Relaxed surfaces of NiAgO2 (R-3m)

Miller indices refer to the conventional cell with roughly a = 2.9 Å, c = 18.2 Å. A slab's termination, or an adsorbate's site, needn't be the most stable one. Unless it was free, the lattice is the bulk crystal's, which may come from another functional.

A (01-12) slab (4 Ag, 4 Ni and 8 O atoms), relaxed in RPBE:
16
Lattice="3.0279 0 0 0 6.4937 0 0 0 22.9369" pbc="T T F"
O 1.514 1.247 7.237
Ag 1.514 3.337 7.662
Ni 0 0.176 7.761
O 1.514 5.457 8.155
O 0 0.499 9.771
Ag 0 2.588 10.206
Ni 1.514 5.822 10.216
O 0 4.66 10.714
O 1.514 6.214 12.219
Ag 1.514 1.792 12.728
Ni 0 5.052 12.718
O 1.514 3.882 13.164
O 0 5.418 14.781
Ni 1.514 4.204 15.174
Ag 0 1.043 15.273
O 0 3.134 15.697

A (01-12) slab with CO added as an adsorbate (8 Ag, 1 C, 8 Ni and 17 O atoms, net moment 0.4 μB), relaxed in RPBE with the first 18 atoms held:
34
Lattice="6.0558 0 0 0 6.4937 0 0 0 22.9369" pbc="T T F"
O 1.514 1.247 5.987
O 4.542 1.247 5.987
Ag 1.514 3.337 6.412
Ag 4.542 3.337 6.412
Ni 0 0.176 6.511
Ni 3.028 0.176 6.511
O 1.514 5.457 6.905
O 4.542 5.457 6.905
O 0 0.499 8.521
O 3.028 0.499 8.521
Ag 0 2.588 8.956
Ag 3.028 2.588 8.956
Ni 1.514 5.822 8.966
Ni 4.542 5.822 8.966
O 0 4.66 9.464
O 3.028 4.66 9.464
O 1.514 6.214 10.969
O 4.542 6.214 10.969
Ni 3.028 5.059 11.435
Ag 1.474 1.801 11.474
Ag 4.542 1.786 11.457
Ni 6.048 5.039 11.475
O 4.527 3.857 11.924
O 1.482 3.879 11.964
O 3.102 5.574 13.296
O 5.992 5.333 13.605
Ag 2.971 1.149 13.896
Ni 4.391 4.249 13.919
Ni 1.528 4.323 14.018
Ag 5.921 0.882 14.145
O 2.949 3.229 14.428
O 5.479 2.895 14.95
C 0.5 3.536 15.386
O 0.849 3.779 16.516

A (01-12) slab with CO added as an adsorbate (8 Ag, 1 C, 8 Ni and 17 O atoms, net moment 0.2 μB), relaxed in RPBE with the first 18 atoms held:
34
Lattice="6.0558 0 0 0 6.4937 0 0 0 22.9369" pbc="T T F"
O 1.514 1.247 5.987
O 4.542 1.247 5.987
Ag 1.514 3.337 6.412
Ag 4.542 3.337 6.412
Ni 0 0.176 6.511
Ni 3.028 0.176 6.511
O 1.514 5.457 6.905
O 4.542 5.457 6.905
O 0 0.499 8.521
O 3.028 0.499 8.521
Ag 0 2.588 8.956
Ag 3.028 2.588 8.956
Ni 1.514 5.822 8.966
Ni 4.542 5.822 8.966
O 0 4.66 9.464
O 3.028 4.66 9.464
O 1.514 6.214 10.969
O 4.542 6.214 10.969
Ni 0.034 5.022 11.412
Ag 1.535 1.814 11.501
Ni 3.021 5.056 11.459
Ag 4.608 1.736 11.567
O 1.487 3.909 11.906
O 4.61 3.861 11.886
O 3.189 5.5 13.385
Ni 3.888 3.657 13.572
Ag 3.889 1.117 14.322
Ag 0.332 2.569 14.276
O 0.853 0.131 14.721
Ni 1.929 5.033 14.67
O 2.706 3.398 14.887
C 0.057 6.034 15.638
O 0.559 4.861 15.975
O 5.048 0.027 16.058

A (01-12) slab with CO2H added as an adsorbate (8 Ag, 1 C, 1 H, 8 Ni and 18 O atoms, net moment 1.4 μB), relaxed in RPBE with the first 18 atoms held:
36
Lattice="6.0558 0 0 0 6.4937 0 0 0 22.9369" pbc="T T F"
O 1.514 1.247 5.987
O 4.542 1.247 5.987
Ag 1.514 3.337 6.412
Ag 4.542 3.337 6.412
Ni 0 0.176 6.511
Ni 3.028 0.176 6.511
O 1.514 5.457 6.905
O 4.542 5.457 6.905
O 0 0.499 8.521
O 3.028 0.499 8.521
Ag 0 2.588 8.956
Ag 3.028 2.588 8.956
Ni 1.514 5.822 8.966
Ni 4.542 5.822 8.966
O 0 4.66 9.464
O 3.028 4.66 9.464
O 1.514 6.214 10.969
O 4.542 6.214 10.969
Ni 0 5.045 11.444
Ag 1.505 1.784 11.48
Ag 4.55 1.784 11.48
Ni 3.028 5.06 11.465
O 1.499 3.862 11.934
O 4.557 3.862 11.934
O 0 5.39 13.422
O 3.028 5.588 13.441
Ni 1.576 4.31 13.897
Ni 4.48 4.31 13.897
Ag 0 0.927 14.048
Ag 3.028 1.176 13.994
O 3.028 3.242 14.493
O 0 3.041 14.816
C 0 2.977 16.155
O 0 4.232 16.705
O 0 1.948 16.817
H 0 4.107 17.672

A (01-12) slab with CO2H added as an adsorbate (8 Ag, 1 C, 1 H, 8 Ni and 18 O atoms, net moment 1.2 μB), relaxed in RPBE with the first 18 atoms held:
36
Lattice="6.0558 0 0 0 6.4937 0 0 0 22.9369" pbc="T T F"
O 1.514 1.247 5.987
O 4.542 1.247 5.987
Ag 1.514 3.337 6.412
Ag 4.542 3.337 6.412
Ni 0 0.176 6.511
Ni 3.028 0.176 6.511
O 1.514 5.457 6.905
O 4.542 5.457 6.905
O 0 0.499 8.521
O 3.028 0.499 8.521
Ag 0 2.588 8.956
Ag 3.028 2.588 8.956
Ni 1.514 5.822 8.966
Ni 4.542 5.822 8.966
O 0 4.66 9.464
O 3.028 4.66 9.464
O 1.514 6.214 10.969
O 4.542 6.214 10.969
Ag 1.44 1.775 11.479
Ag 4.514 1.787 11.507
Ni 6.003 5.046 11.457
Ni 2.976 5.065 11.467
O 1.385 3.85 11.915
O 4.43 3.875 12.022
O 2.929 5.567 13.408
O 5.97 5.326 13.497
Ag 2.985 1.11 13.922
Ni 1.524 4.221 13.861
Ni 4.44 4.267 13.908
Ag 6.011 0.833 14.267
O 2.999 3.141 14.375
O 0.173 2.823 15.295
O 4.785 4.449 15.912
C 5.544 3.466 16.167
O 5.686 3.064 17.461
H 5.083 3.623 17.986

A (01-12) slab (8 Ag, 8 Ni and 16 O atoms), relaxed in RPBE with the first 18 atoms held:
32
Lattice="6.0558 0 0 0 6.4937 0 0 0 22.9369" pbc="T T F"
O 1.514 1.247 5.987
O 4.542 1.247 5.987
Ag 1.514 3.337 6.412
Ag 4.542 3.337 6.412
Ni 0 0.176 6.511
Ni 3.028 0.176 6.511
O 1.514 5.457 6.905
O 4.542 5.457 6.905
O 0 0.499 8.521
O 3.028 0.499 8.521
Ag 0 2.588 8.956
Ag 3.028 2.588 8.956
Ni 1.514 5.822 8.966
Ni 4.542 5.822 8.966
O 0 4.66 9.464
O 3.028 4.66 9.464
O 1.514 6.214 10.969
O 4.542 6.214 10.969
Ag 1.514 1.79 11.481
Ag 4.542 1.79 11.481
Ni 0 5.051 11.468
Ni 3.028 5.051 11.468
O 1.513 3.879 11.914
O 4.542 3.879 11.914
O 0 5.409 13.531
O 3.028 5.41 13.533
Ni 1.514 4.196 13.922
Ni 4.542 4.196 13.922
Ag 0 1.035 14.022
Ag 3.028 1.036 14.021
O 0 3.126 14.443
O 3.028 3.125 14.444
